Relaxed point defects in CaPbSn2O6 (Pmc21)

Each is one defect in a periodic cell, named by the atoms that it adds and removes. Nearby atoms may have rearranged, and its site needn't be the most stable one. Unless it was free, the lattice is the bulk crystal's, which may come from another functional.

One O vacancy (Ca8O47Pb8Sn16, charge +2), loosely relaxed in r2SCAN:
79
Lattice="0 11.2851 0 -8.0576 5.6425 -5.7057 -8.0576 5.6425 5.7057" pbc="T T T"
Ca -8.095 15.486 -5.462
Ca -8.056 9.838 -5.427
O -9.657 8.267 -4.07
O -6.567 13.778 -4.085
O -6.502 8.201 -4.027
O -9.647 13.878 -4.039
O -8.055 10.376 -3.008
Sn -6.086 15.34 -2.959
O -7.976 16.091 -2.963
O -4.062 3.894 -2.766
Sn -10.035 9.882 -2.833
Sn -6.081 9.853 -2.838
Sn -10.005 15.519 -2.81
Ca -8.163 7.167 -2.618
Ca -8.109 12.677 -2.584
O -5.777 11.542 -1.683
O -10.316 11.588 -1.703
O -10.261 17.239 -1.72
O -6.487 8.61 -1.229
O -9.64 8.708 -1.191
O -9.624 14.347 -1.169
O -6.448 14.392 -1.203
O -7.977 6.501 -0.292
O -8.057 12.189 -0.193
O -4.084 7.352 -0.122
Pb -12.082 9.924 -0.14
Pb -12.087 15.553 -0.059
Sn -1.965 1.421 0.022
Pb -3.977 4.237 -0.041
Sn -10.011 7.055 0.015
Sn -1.961 7.057 0.002
Pb -3.987 9.953 -0.044
Sn -14.145 12.702 0.031
Sn -10.027 12.7 0.029
Sn -6.081 12.699 0.021
O -4.021 13.073 0.021
Sn -14.14 18.314 -0.015
O -12.079 18.716 0.005
O -12.085 13.063 0.137
Sn -6.106 7.162 0.16
Ca -8.067 9.875 0.276
Ca -8.027 15.493 0.253
O -5.841 5.362 1.072
O -10.324 10.987 1.147
O -5.805 10.995 1.147
O -10.268 16.641 1.144
O -2.243 5.395 1.169
O -13.85 10.985 1.192
O -2.195 11.01 1.173
O -13.856 16.629 1.151
O -6.521 13.899 1.627
O -9.625 8.214 1.66
O -6.552 8.265 1.732
O -9.763 13.78 1.76
O -8.054 10.416 2.659
Pb -11.989 12.714 2.721
O -8.054 16.063 2.661
O -4.039 3.884 2.79
Pb -3.989 7.007 2.766
O -4.018 9.497 2.843
Pb -4.018 12.654 2.779
O -12.075 15.117 2.82
Pb -12.055 18.25 2.775
Sn -10.018 9.878 2.868
Sn -6.082 9.894 2.9
Sn -10.011 15.516 2.875
Sn -6.095 15.519 2.864
Ca -8.051 12.724 3.131
Ca -8.079 7.112 3.18
O -5.773 5.929 4.015
O -10.283 11.597 3.97
O -5.796 11.591 3.982
O -10.328 17.191 4.026
O -9.644 8.704 4.508
O -6.471 8.716 4.54
O -9.65 14.361 4.534
O -6.48 14.353 4.513
O -8.055 6.523 5.523
O -8.058 12.151 5.5

One O vacancy (Ca8O47Pb8Sn16, charge +1, atomic moments summing to 0.7 μB), loosely relaxed in r2SCAN:
79
Lattice="0 11.2851 0 -8.0576 5.6425 -5.7057 -8.0576 5.6425 5.7057" pbc="T T T"
Ca -8.054 9.843 -5.426
Ca -8.053 15.49 -5.412
O -9.657 8.262 -4.07
O -6.514 8.221 -4.049
O -9.637 13.869 -4.03
O -6.48 13.877 -4.033
O -8.059 10.4 -3.024
O -8.047 16.084 -3.007
Sn -10.034 9.886 -2.832
Sn -6.088 9.853 -2.841
O -12.082 15.129 -2.847
Sn -10.024 15.516 -2.816
Sn -6.069 15.51 -2.838
Ca -8.157 7.148 -2.621
Ca -8.05 12.726 -2.576
O -5.79 11.528 -1.675
O -10.327 11.58 -1.7
O -10.298 17.226 -1.707
O -6.498 8.619 -1.239
O -9.624 8.693 -1.208
O -9.632 14.346 -1.168
O -6.498 14.319 -1.195
O -8.006 6.491 -0.278
O -8.064 12.16 -0.183
Pb -3.995 4.255 -0.072
O -4.055 7.383 -0.097
Pb -12.09 9.925 -0.082
Pb -3.997 9.948 -0.07
Pb -12.082 15.564 -0.055
Sn -1.97 1.419 0.013
Sn -10.014 7.051 0.016
Sn -1.959 7.064 0.015
Sn -14.15 12.704 0.019
Sn -10.026 12.695 0.024
Sn -6.093 12.691 0.03
O -4.028 13.078 -0.001
Sn -14.139 18.349 0.028
O -12.075 18.713 0.008
Sn -6.095 7.104 0.086
O -12.087 13.068 0.107
Ca -8.061 9.845 0.269
Ca -8.038 15.48 0.265
O -5.833 5.341 1.091
O -13.886 10.988 1.125
O -10.267 16.626 1.137
O -2.262 5.383 1.157
O -10.319 10.998 1.153
O -5.792 10.996 1.154
O -2.241 11.014 1.165
O -13.859 16.648 1.164
O -9.59 8.216 1.642
O -6.509 8.24 1.682
O -9.733 13.793 1.745
O -6.507 13.874 1.658
O -8.044 10.409 2.653
Pb -12.006 12.676 2.735
O -8.054 16.054 2.654
O -4.037 3.875 2.814
Pb -4.004 7.001 2.757
Pb -4.032 12.655 2.787
O -12.08 15.104 2.82
Pb -12.096 18.285 2.777
O -12.053 9.488 2.856
Sn -10.005 9.869 2.862
Sn -6.078 9.883 2.887
Sn -10.015 15.516 2.876
Sn -6.094 15.514 2.871
Ca -8.05 12.724 3.15
Ca -8.058 7.101 3.16
O -5.794 5.943 3.987
O -10.262 11.591 3.983
O -5.811 11.585 4.01
O -10.331 17.198 4.011
O -9.621 8.702 4.506
O -6.485 8.707 4.519
O -9.638 14.366 4.539
O -6.482 14.353 4.52
O -8.064 6.523 5.516
O -8.05 12.174 5.54

One Ca vacancy (Ca7O48Pb8Sn16, charge -2), loosely relaxed in r2SCAN:
79
Lattice="0 11.2851 0 -8.0576 5.6425 -5.7057 -8.0576 5.6425 5.7057" pbc="T T T"
Ca -8.064 15.44 -5.442
O -9.627 13.879 -4.046
O -6.487 13.874 -4.042
O -9.755 8.121 -3.942
O -6.355 8.116 -3.941
O -8.057 16.053 -3.04
Sn -9.991 9.871 -2.89
Sn -6.126 9.87 -2.888
O -8.057 10.448 -2.893
Sn -10.035 15.516 -2.852
Sn -6.082 15.518 -2.854
O -12.09 9.486 -2.84
O -4.035 9.48 -2.835
Ca -8.058 7.093 -2.566
Ca -8.058 12.749 -2.574
O -5.81 5.916 -1.694
O -10.333 11.551 -1.683
O -5.784 11.559 -1.683
O -10.307 17.193 -1.692
O -9.637 8.698 -1.208
O -6.494 8.696 -1.209
O -9.627 14.342 -1.204
O -6.486 14.348 -1.198
O -8.061 6.509 -0.202
O -8.059 12.187 -0.199
Pb -4.012 4.29 -0.109
Pb -12.084 9.933 -0.107
Pb -4.024 9.932 -0.104
Pb -12.119 15.577 -0.112
Sn -1.945 1.444 0.019
Sn -1.957 7.023 0.025
Sn -10.032 7.064 0.015
Sn -6.088 7.065 0.013
O -4.031 7.438 -0.022
Sn -14.174 12.727 0.019
Sn -10.031 12.699 0.021
Sn -6.086 12.698 0.023
O -12.078 13.068 0.03
O -4.034 13.072 0.038
Sn -14.162 18.311 0.026
O -12.083 18.729 -0.018
Ca -8.066 9.85 0.234
Ca -8.062 15.476 0.284
O -5.814 5.349 1.136
O -13.884 10.998 1.127
O -10.288 10.998 1.146
O -5.824 10.998 1.145
O -2.234 11.003 1.135
O -10.31 16.641 1.145
O -2.438 5.471 1.266
O -13.681 16.755 1.265
O -9.6 8.245 1.625
O -6.51 8.237 1.629
O -9.603 13.876 1.652
O -6.516 13.87 1.655
O -8.056 10.415 2.609
O -8.06 16.062 2.666
Pb -4.028 6.988 2.785
O -12.093 9.539 2.824
O -4.027 9.535 2.822
Pb -12.129 12.668 2.755
Pb -3.983 12.671 2.754
Pb -12.087 18.273 2.785
Sn -10.011 9.875 2.878
Sn -6.106 9.875 2.878
Sn -10.035 15.505 2.868
Sn -6.087 15.505 2.868
Ca -8.056 7.126 3.147
Ca -8.064 12.714 3.171
O -5.795 5.888 4.024
O -10.304 11.55 4.018
O -5.797 11.548 4.028
O -10.332 17.159 4.034
O -9.737 8.592 4.405
O -6.376 8.601 4.414
O -9.655 14.336 4.506
O -6.472 14.336 4.505
O -8.061 6.497 5.512
O -8.059 12.295 5.526

One Pb vacancy (Ca8O48Pb7Sn16, charge -2), relaxed in r2SCAN:
79
Lattice="0 11.2851 0 -8.0576 5.6425 -5.7057 -8.0576 5.6425 5.7057" pbc="T T T"
Ca -8.063 9.836 -5.419
Ca -8.083 15.482 -5.409
O -9.625 8.233 -4.062
O -6.503 13.876 -4.053
O -6.482 8.235 -4.045
O -9.621 13.854 -4.03
O -8.063 10.395 -3.033
O -8.066 16.033 -3.03
Sn -10.06 15.514 -2.862
Sn -10.034 9.867 -2.841
Sn -6.07 9.876 -2.789
Sn -6.1 15.505 -2.827
Ca -8.06 7.085 -2.58
Ca -8.039 12.729 -2.561
O -12.087 15.095 -2.647
O -5.894 11.636 -1.77
O -5.843 5.931 -1.719
O -10.331 11.568 -1.704
O -10.316 17.217 -1.7
O -9.65 8.713 -1.182
O -6.581 8.668 -1.234
O -9.621 14.341 -1.199
O -6.487 14.334 -1.184
O -8.052 6.53 -0.185
O -8.062 12.157 -0.179
Pb -4.027 4.328 -0.08
O -4.027 7.337 -0.099
Pb -12.086 9.924 -0.074
O -4.025 13.127 -0.062
Sn -10.027 7.053 0.02
Sn -6.065 7.104 0.004
Sn -1.992 7.105 0.006
Sn -6.055 12.641 0.018
Sn -2.001 12.643 0.019
Sn -14.145 12.704 0.02
Sn -10.026 12.703 0.021
O -12.083 13.055 0.036
Pb -12.084 15.544 -0.011
Sn -14.144 18.338 0.02
O -12.083 18.723 0.075
Ca -8.038 9.838 0.296
Ca -8.055 15.478 0.285
O -5.823 5.369 1.141
O -2.236 5.376 1.148
O -13.878 10.992 1.147
O -10.296 10.995 1.152
O -5.795 11.008 1.172
O -2.257 11.016 1.181
O -13.905 16.638 1.154
O -10.267 16.643 1.16
O -6.485 13.866 1.646
O -9.605 8.24 1.651
O -6.49 8.204 1.677
O -9.629 13.883 1.659
Pb -4.029 7.027 2.72
O -8.044 10.395 2.673
Pb -4.03 12.561 2.671
O -8.047 16.033 2.671
O -4.03 3.837 2.819
O -12.087 9.502 2.838
Sn -6.055 9.871 2.84
Pb -12.085 12.678 2.847
O -12.087 15.162 2.782
Pb -12.084 18.278 2.823
Sn -10.013 9.864 2.879
Sn -10.044 15.519 2.918
Sn -6.079 15.508 2.863
Ca -8.07 7.083 3.146
Ca -8.053 12.73 3.132
O -10.216 17.273 3.939
O -5.786 5.933 3.999
O -10.269 11.57 3.987
O -5.8 11.582 4.003
O -9.633 8.694 4.523
O -6.5 8.7 4.505
O -9.535 14.31 4.472
O -6.468 14.357 4.525
O -8.054 6.517 5.53
O -8.065 12.173 5.525

One Sn vacancy (Ca8O48Pb8Sn15, charge -4), loosely relaxed in r2SCAN:
79
Lattice="0 11.2851 0 -8.0576 5.6425 -5.7057 -8.0576 5.6425 5.7057" pbc="T T T"
Ca -8.105 15.468 -5.372
Ca -7.734 9.812 -5.069
O -6.368 8.058 -4.096
O -9.597 8.197 -4.05
O -9.605 13.847 -4.033
O -6.508 13.87 -4.042
Pb -4.317 7.309 -2.966
O -8.054 16.101 -3.042
O -8.18 10.334 -2.928
O -12.097 9.396 -2.797
Sn -10.083 9.861 -2.841
Sn -10.028 15.523 -2.849
Sn -6.096 15.522 -2.843
O -12.093 15.181 -2.73
Ca -7.889 12.512 -2.611
Ca -7.907 7.34 -2.513
O -5.824 5.918 -1.693
O -10.261 17.217 -1.712
O -10.421 11.524 -1.625
O -5.804 11.669 -1.578
O -9.626 8.672 -1.188
O -9.636 14.337 -1.214
O -6.469 14.421 -1.149
O -6.387 8.632 -1.024
Pb -4.469 9.907 -0.527
Pb -3.974 4.299 -0.214
O -8.045 6.501 -0.154
O -8.059 12.211 -0.196
O -12.081 18.702 -0.128
Sn -10.024 7.048 0.009
Sn -1.989 7.056 -0.002
O -4.018 7.424 0.009
Pb -12.023 9.928 -0.001
Sn -14.163 12.62 -0.035
Sn -10.023 12.718 0.02
Sn -1.983 12.666 0.02
Sn -14.165 18.385 -0.049
Sn -6.081 7.005 0.097
Sn -6.076 12.765 0.071
O -12.074 13 0.127
O -4.014 13.157 0.139
Ca -8.041 9.886 0.165
Pb -12.184 15.531 0.228
Ca -8.101 15.478 0.244
O -5.736 5.289 1.14
O -13.908 10.903 1.082
O -10.22 10.991 1.134
O -5.87 10.963 1.128
O -2.264 10.973 1.131
O -10.212 16.635 1.108
O -13.882 16.806 1.131
O -2.419 5.427 1.21
O -9.606 8.249 1.619
O -9.533 13.904 1.627
O -6.542 13.868 1.702
O -6.419 8.115 1.802
O -8.058 10.34 2.624
O -7.997 16.121 2.642
Pb -3.966 7.076 2.725
O -11.922 15.291 2.705
Pb -12.3 18.012 2.691
O -12.1 9.477 2.76
Pb -3.976 12.552 2.78
Sn -10.047 9.865 2.869
Sn -6.083 9.855 2.885
Sn -9.928 15.53 2.889
Sn -6.059 15.502 2.874
Ca -8.135 7.159 3.144
Ca -8.111 12.652 3.136
O -5.935 11.64 3.905
O -5.715 5.91 3.978
O -10.304 11.566 3.981
O -10.287 17.257 3.956
O -9.64 8.7 4.524
O -6.485 8.704 4.547
O -9.535 14.313 4.485
O -6.551 14.383 4.518
O -8.073 6.455 5.426
O -8.089 12.129 5.568

One Sn vacancy (Ca8O48Pb8Sn15, charge -3, atomic moments summing to 0.9 μB), loosely relaxed in r2SCAN:
79
Lattice="0 11.2851 0 -8.0576 5.6425 -5.7057 -8.0576 5.6425 5.7057" pbc="T T T"
Ca -8.088 15.456 -5.377
Ca -7.718 9.805 -5.069
O -6.367 8.051 -4.086
O -9.605 8.19 -4.057
O -9.589 13.847 -4.02
O -6.486 13.863 -4.043
O -8.054 16.108 -3.06
Pb -4.273 7.217 -3
Sn -10.08 9.862 -2.85
O -8.186 10.362 -2.949
Sn -10.033 15.52 -2.857
O -12.093 9.399 -2.799
Sn -6.096 15.522 -2.842
Ca -7.904 12.538 -2.62
O -12.092 15.207 -2.615
Ca -7.928 7.305 -2.528
O -5.81 5.928 -1.677
O -10.215 17.225 -1.73
O -10.419 11.513 -1.612
O -5.743 11.643 -1.576
O -9.625 8.672 -1.194
O -9.626 14.338 -1.211
O -6.476 14.399 -1.165
O -6.407 8.664 -1.006
Pb -4.583 9.89 -0.641
Pb -3.967 4.282 -0.203
O -8.04 12.199 -0.194
O -12.078 18.683 -0.166
O -8.04 6.507 -0.142
Sn -14.166 18.374 -0.054
Sn -10.023 7.041 0.004
Sn -1.984 7.078 0.01
O -4.018 7.581 -0.04
Pb -12.023 9.925 -0.024
Sn -14.177 12.617 -0.027
Sn -10.012 12.721 0.02
Sn -1.994 12.656 0.018
Sn -6.08 7.014 0.109
Sn -6.064 12.764 0.069
O -12.072 13.005 0.08
O -4.018 13.164 0.142
Ca -8.093 9.881 0.184
Pb -12.194 15.505 0.19
Ca -8.104 15.474 0.244
O -5.707 5.309 1.147
O -13.886 10.908 1.094
O -5.813 10.909 1.081
O -2.326 10.919 1.08
O -10.257 16.638 1.132
O -13.854 16.791 1.115
O -2.474 5.472 1.223
O -10.237 11.009 1.151
O -9.625 8.252 1.617
O -9.554 13.911 1.633
O -6.543 13.866 1.693
O -6.423 8.115 1.806
O -8.051 10.35 2.603
O -7.992 16.128 2.628
Pb -12.258 18.085 2.643
Pb -3.966 7.066 2.787
O -12.097 9.474 2.788
Pb -3.971 12.561 2.809
Sn -6.078 9.847 2.887
Sn -10.042 9.872 2.88
O -11.929 15.241 2.869
Sn -9.916 15.534 2.905
Sn -6.057 15.501 2.87
Ca -8.14 7.163 3.144
Ca -8.114 12.663 3.146
O -5.952 11.643 3.883
O -5.71 5.897 3.993
O -10.316 11.577 3.998
O -10.314 17.262 3.952
O -9.638 8.698 4.522
O -9.505 14.317 4.49
O -6.54 14.378 4.515
O -6.48 8.704 4.554
O -8.085 6.441 5.427
O -8.09 12.126 5.581

One interstitial O atom (Ca8O49Pb8Sn16, charge -2), loosely relaxed in r2SCAN:
81
Lattice="0 11.2851 0 -8.0576 5.6425 -5.7057 -8.0576 5.6425 5.7057" pbc="T T T"
Ca -8.077 9.979 -5.561
Ca -8.056 15.318 -5.369
O -8.099 7.798 -4.592
O -9.648 13.932 -4.054
O -6.464 13.909 -4.041
O -8.057 10.286 -3.164
O -8.061 16.026 -2.992
O -4.029 3.951 -2.853
Sn -6.082 9.853 -2.854
Sn -10.038 9.859 -2.845
O -12.092 15.213 -2.772
Sn -10.039 15.534 -2.798
Sn -6.084 15.534 -2.803
Pb -12.086 18.363 -2.839
O -3.988 9.582 -2.66
Pb -12.065 12.661 -2.693
Pb -4.05 12.669 -2.717
O -12.126 9.637 -2.579
Ca -8.057 12.693 -2.611
Ca -8.051 7.039 -2.432
O -5.891 5.998 -1.738
O -10.117 11.565 -1.747
O -5.95 11.56 -1.749
O -10.216 17.273 -1.725
O -9.581 8.649 -1.252
O -6.528 8.66 -1.244
O -9.586 14.336 -1.204
O -6.52 14.344 -1.201
O -4.087 12.928 -0.269
O -4.022 7.46 -0.169
O -8.038 12.179 -0.155
O -11.995 12.887 -0.24
O -12.084 18.742 -0.156
Pb -3.961 10.045 -0.082
Pb -3.881 4.125 0.018
O -8.049 6.546 -0.043
Sn -6.037 7.052 0.041
Sn -2.007 7.096 0.032
Pb -12.151 10.051 -0.03
Sn -9.989 12.701 0.022
Sn -6.093 12.712 0.024
Pb -12.233 15.351 0.043
Sn -10.069 18.333 0.042
Sn -14.105 18.372 0.037
Sn -1.714 1.414 0.076
Sn -14.485 12.692 0.082
Ca -8.058 9.828 0.268
Ca -8.066 15.486 0.254
O -5.752 5.357 1.149
O -10.231 10.987 1.124
O -5.829 11.002 1.135
O -10.33 16.637 1.144
O -13.897 16.667 1.139
O -2.234 5.415 1.16
O -13.955 11.044 1.176
O -2.234 11.071 1.211
O -2.467 2.759 1.498
O -13.709 13.977 1.528
O -9.635 8.262 1.625
O -6.46 8.262 1.632
O -9.641 13.882 1.664
O -6.427 13.884 1.675
O -8.052 16.027 2.54
O -8.047 10.389 2.658
Pb -12.089 12.71 2.834
Sn -6.101 4.276 2.893
Ca -8.047 7.054 2.948
Sn -10.026 9.886 2.854
Sn -6.077 9.889 2.862
Sn -10.007 15.548 2.879
Ca -8.045 12.744 3.179
O -5.811 5.985 4.001
O -5.952 11.564 4.038
O -10.378 17.206 4.021
O -10.16 11.532 4.055
O -9.615 8.671 4.469
O -6.502 8.7 4.506
O -9.611 14.35 4.499
O -6.506 14.354 4.507
O -8.096 6.076 5.044
O -8.059 12.317 5.626

One interstitial Ca atom (Ca9O48Pb8Sn16, charge +2), loosely relaxed in r2SCAN:
81
Lattice="0 11.2851 0 -8.0576 5.6425 -5.7057 -8.0576 5.6425 5.7057" pbc="T T T"
Ca -8.015 9.805 -5.44
Ca -8.024 15.493 -5.428
O -9.586 13.854 -4.061
O -9.649 8.197 -4.014
O -6.287 8.265 -4.046
O -6.492 13.847 -4.029
O -8.073 10.397 -3.073
O -8.014 16.046 -3.051
Sn -9.949 15.495 -2.907
Sn -10.021 9.85 -2.821
Pb -12.092 12.637 -2.803
Sn -6.082 15.471 -2.821
Sn -6.159 9.924 -2.712
Pb -4.032 6.858 -2.56
Ca -8.023 7.077 -2.573
Ca -8.065 12.735 -2.555
O -4.038 9.675 -2.465
O -10.229 17.221 -1.758
O -5.837 5.874 -1.654
O -10.302 11.515 -1.696
O -5.912 11.668 -1.727
O -9.624 8.681 -1.182
O -6.566 8.651 -1.182
O -9.669 14.322 -1.235
O -6.521 14.354 -1.165
Pb -12.089 16.255 -0.861
O -8.071 6.459 -0.169
O -12.092 12.952 -0.218
O -4.032 7.343 -0.15
O -8.094 12.197 -0.148
O -12.088 18.579 -0.098
Sn -1.947 1.423 0.016
Pb -4.034 4.276 -0.005
Pb -12.087 9.921 -0.005
Sn -14.151 12.654 0.002
Sn -10.037 12.656 0.002
Sn -6.124 12.708 0.013
Sn -6.124 7.024 0.062
Sn -1.945 7.024 0.063
Sn -9.985 7.061 0.052
Pb -4.035 9.888 0.07
O -4.032 13.009 0.097
Sn -14.199 18.344 0.052
Ca -8.113 9.854 0.279
Ca -8.12 15.449 0.264
O -5.922 10.97 1.087
O -2.148 10.975 1.093
O -5.797 5.344 1.176
O -2.28 5.353 1.189
O -13.859 10.983 1.158
O -10.328 10.992 1.169
Ca -12.097 14.635 1.203
O -13.759 16.607 1.189
O -10.429 16.618 1.199
O -9.837 13.919 1.649
O -9.627 8.216 1.671
O -6.531 8.2 1.653
O -6.46 13.826 1.699
Pb -4.042 12.818 2.554
O -8.052 16.032 2.633
O -4.037 9.586 2.688
O -8.109 10.406 2.656
Pb -12.091 18.205 2.735
O -4.037 3.85 2.79
O -12.094 9.514 2.821
Sn -6.177 9.851 2.8
Sn -10.045 9.828 2.887
Sn -6.105 15.494 2.885
Sn -9.97 15.565 2.992
Ca -8.058 7.088 3.149
Ca -8.093 12.722 3.135
O -5.894 11.588 3.946
O -5.831 5.89 3.996
O -10.217 17.3 3.986
O -10.296 11.501 4.062
O -9.611 8.706 4.539
O -6.464 8.684 4.476
O -9.569 14.287 4.518
O -6.51 14.323 4.524
O -8.059 12.101 5.535
O -8.037 6.551 5.554

One interstitial Pb atom (Ca8O48Pb9Sn16, charge +4), loosely relaxed in r2SCAN:
81
Lattice="0 11.2851 0 -8.0576 5.6425 -5.7057 -8.0576 5.6425 5.7057" pbc="T T T"
Ca -8.085 9.794 -5.468
Ca -8.081 15.455 -5.444
O -9.569 8.207 -4.05
O -6.446 8.262 -4.148
O -9.553 13.9 -4.106
O -6.507 13.898 -4.08
O -8.016 10.399 -3.059
O -8.087 16.075 -3.072
Sn -9.976 9.843 -2.875
Sn -6.094 9.91 -2.904
O -12.087 9.565 -2.798
Sn -10.038 15.499 -2.835
Sn -6.171 15.473 -2.814
Ca -7.968 7.075 -2.663
Ca -8.012 12.722 -2.61
Pb -4.035 7.703 -1.858
O -10.213 11.59 -1.801
O -5.797 5.898 -1.663
O -5.694 11.48 -1.632
O -2.365 11.464 -1.621
O -13.736 17.109 -1.617
O -10.438 17.095 -1.607
O -6.226 8.558 -1.292
O -1.833 8.551 -1.295
O -9.529 14.33 -1.269
O -9.669 8.728 -1.188
O -6.479 14.298 -1.216
Pb -12.087 9.697 -0.45
O -8.13 6.485 -0.257
O -7.985 12.108 -0.226
Pb -4.026 4.283 -0.146
Sn -14.272 12.729 -0.112
Sn -9.896 12.728 -0.115
O -12.078 12.896 -0.125
Pb -12.081 15.608 -0.104
O -12.082 18.759 -0.084
Sn -1.988 1.421 0.026
Sn -10.047 7.064 0.002
Sn -6.065 12.707 0.024
O -4.024 13.082 0.017
Sn -14.123 18.349 0.002
Sn -6.226 6.952 0.113
Sn -1.832 6.954 0.111
Pb -4.024 10.112 0.083
O -4.022 7.258 0.174
Ca -8.036 15.435 0.238
Ca -8.037 9.813 0.26
O -5.879 5.243 1.097
O -2.176 5.247 1.101
O -13.977 11.037 1.109
O -10.183 11.036 1.112
O -5.733 11.063 1.227
O -2.327 11.071 1.239
O -13.707 16.775 1.227
O -10.463 16.779 1.237
O -6.555 8.249 1.605
O -9.598 8.259 1.623
O -9.662 13.911 1.552
O -6.536 13.843 1.659
Pb -12.079 11.774 1.783
O -8.02 10.429 2.636
O -12.086 9.728 2.708
O -8.093 16.04 2.651
Pb -4.027 6.95 2.815
O -4.029 9.397 2.814
Pb -4.026 12.612 2.789
O -12.088 15.185 2.75
Sn -10.018 15.549 2.805
Sn -6.136 15.485 2.83
Pb -12.082 18.264 2.794
Sn -9.937 9.827 2.893
Sn -6.073 9.858 2.871
Ca -8.137 12.714 3.043
Ca -8.092 7.08 3.096
O -5.898 5.954 3.906
O -10.316 11.528 4.042
O -6.584 8.691 4.441
O -9.635 8.65 4.488
O -6.442 14.375 4.522
O -7.986 12.13 5.45
O -8.127 6.465 5.481

One interstitial Pb atom (Ca8O48Pb9Sn16, charge +2), loosely relaxed in r2SCAN:
81
Lattice="0 11.2851 0 -8.0576 5.6425 -5.7057 -8.0576 5.6425 5.7057" pbc="T T T"
Ca -8.063 15.578 -5.563
Ca -8.058 9.896 -5.52
O -9.682 8.415 -4.194
O -6.432 8.391 -4.181
O -6.39 13.833 -4.035
O -9.711 13.852 -4.046
O -8.052 15.878 -3.212
O -8.056 10.446 -3.069
Sn -6.012 4.232 -2.963
Sn -10.101 15.518 -2.959
Pb -8.073 7.37 -2.889
Sn -10.051 9.99 -2.877
Sn -6.065 9.987 -2.881
Ca -8.055 12.821 -2.592
O -5.829 11.674 -1.754
O -5.953 5.891 -1.682
O -10.289 11.665 -1.747
O -10.168 17.162 -1.669
O -9.689 8.791 -1.247
O -6.42 8.799 -1.241
O -9.576 14.434 -1.168
O -6.543 14.435 -1.169
Ca -8.055 16.351 -1.071
Sn -1.978 1.487 -0.07
Pb -4.063 4.335 -0.109
O -4.036 7.444 -0.09
Pb -12.086 9.958 -0.143
Pb -4.036 9.956 -0.136
O -8.059 12.351 -0.071
Sn -14.135 12.768 -0.067
Pb -12.045 15.621 -0.112
O -12.074 18.731 -0.081
Sn -1.976 7.094 -0.015
Sn -10.061 7.152 0.005
Sn -6.052 7.151 0
Sn -10.093 12.704 -0.017
Sn -6.023 12.707 -0.02
O -12.092 13.144 -0.001
O -4.018 13.142 -0.007
Sn -14.138 18.377 -0.014
O -8.057 6.886 0.072
Ca -8.063 9.878 0.235
Ca -8.061 14.729 0.802
O -5.933 5.351 1.103
O -2.313 5.447 1.131
O -10.319 11.013 1.095
O -5.792 11.018 1.096
O -13.863 11.074 1.096
O -2.251 11.096 1.115
O -10.178 16.635 1.108
O -13.812 16.713 1.115
O -9.726 8.282 1.663
O -6.377 8.275 1.664
O -9.783 13.778 1.773
O -6.328 13.777 1.771
O -8.055 10.426 2.601
Pb -4.048 7.07 2.68
Pb -12.066 18.357 2.683
O -4.023 3.906 2.82
O -12.077 9.539 2.849
O -4.04 9.542 2.836
Sn -10.027 9.928 2.84
Sn -6.088 9.927 2.841
Pb -12.082 12.715 2.76
Pb -4.036 12.711 2.755
O -12.096 15.193 2.822
O -8.055 15.926 2.762
Sn -6.04 4.273 2.894
Sn -10.076 15.558 2.894
Ca -8.051 7.087 2.965
Ca -8.056 12.667 3.208
O -5.814 5.99 3.955
O -10.273 11.63 3.955
O -5.836 11.636 3.953
O -10.298 17.265 3.962
O -9.634 8.765 4.461
O -6.485 8.764 4.463
O -9.68 14.404 4.54
O -6.442 14.403 4.541
O -8.058 6.62 5.51
O -8.058 12.219 5.523

One interstitial Pb atom (Ca8O48Pb9Sn16, charge +3, atomic moments summing to 0.9 μB), loosely relaxed in r2SCAN:
81
Lattice="0 11.2851 0 -8.0576 5.6425 -5.7057 -8.0576 5.6425 5.7057" pbc="T T T"
Ca -8.064 9.804 -5.47
Ca -8.075 15.454 -5.456
O -6.431 8.244 -4.129
O -9.558 13.891 -4.088
O -6.513 13.872 -4.078
O -9.564 8.199 -4.048
O -8.024 10.398 -3.066
O -8.086 16.07 -3.064
Sn -9.982 9.842 -2.888
Sn -6.105 9.913 -2.893
O -12.086 9.572 -2.81
Pb -12.084 12.623 -2.85
Sn -10.026 15.498 -2.828
Sn -6.169 15.461 -2.828
Ca -7.969 7.074 -2.646
Ca -8.024 12.721 -2.603
Pb -4.03 7.814 -1.811
O -10.191 11.581 -1.806
O -5.798 5.897 -1.689
O -5.718 11.498 -1.639
O -2.34 11.484 -1.631
O -13.757 17.131 -1.645
O -10.422 17.113 -1.633
O -6.358 8.602 -1.264
O -9.555 14.322 -1.252
O -9.687 8.726 -1.194
O -6.495 14.301 -1.218
Pb -12.082 9.714 -0.413
O -8.114 6.487 -0.266
Pb -4.027 4.31 -0.152
O -7.996 12.119 -0.22
O -12.079 12.916 -0.192
Sn -14.245 12.708 -0.097
Sn -9.924 12.705 -0.095
O -12.082 18.742 -0.074
Sn -1.981 1.432 0.021
Sn -10.034 7.059 -0.007
Sn -6.071 12.717 0.02
O -4.023 13.066 0.008
Pb -12.081 15.58 -0.046
Sn -14.135 18.345 -0.007
Sn -6.206 6.958 0.106
Sn -1.85 6.96 0.107
Pb -4.022 10.109 0.121
Ca -8.054 15.445 0.237
O -4.022 7.197 0.31
Ca -8.035 9.81 0.253
O -5.91 5.222 1.071
O -2.144 5.224 1.075
O -13.998 10.98 1.072
O -10.174 10.983 1.08
O -5.742 11.063 1.219
O -2.313 11.068 1.229
O -13.786 16.734 1.178
O -10.382 16.74 1.19
O -9.595 8.234 1.625
O -6.55 8.244 1.615
O -9.673 13.893 1.576
O -6.54 13.837 1.661
Pb -12.087 11.809 1.848
O -8.024 10.424 2.639
O -8.084 16.04 2.645
O -12.088 9.653 2.734
O -12.087 15.316 2.657
O -4.029 9.443 2.759
Pb -4.027 12.617 2.801
Sn -6.128 15.485 2.818
Sn -10.005 15.552 2.817
Pb -12.082 18.242 2.792
Sn -9.944 9.819 2.877
Sn -6.084 9.857 2.876
Ca -8.081 7.081 3.1
Ca -8.131 12.713 3.062
O -5.92 5.947 3.897
O -10.313 11.532 4.018
O -9.761 14.246 4.449
O -9.623 8.656 4.485
O -6.561 8.683 4.452
O -6.429 14.37 4.512
O -8.001 12.131 5.442
O -8.117 6.479 5.483
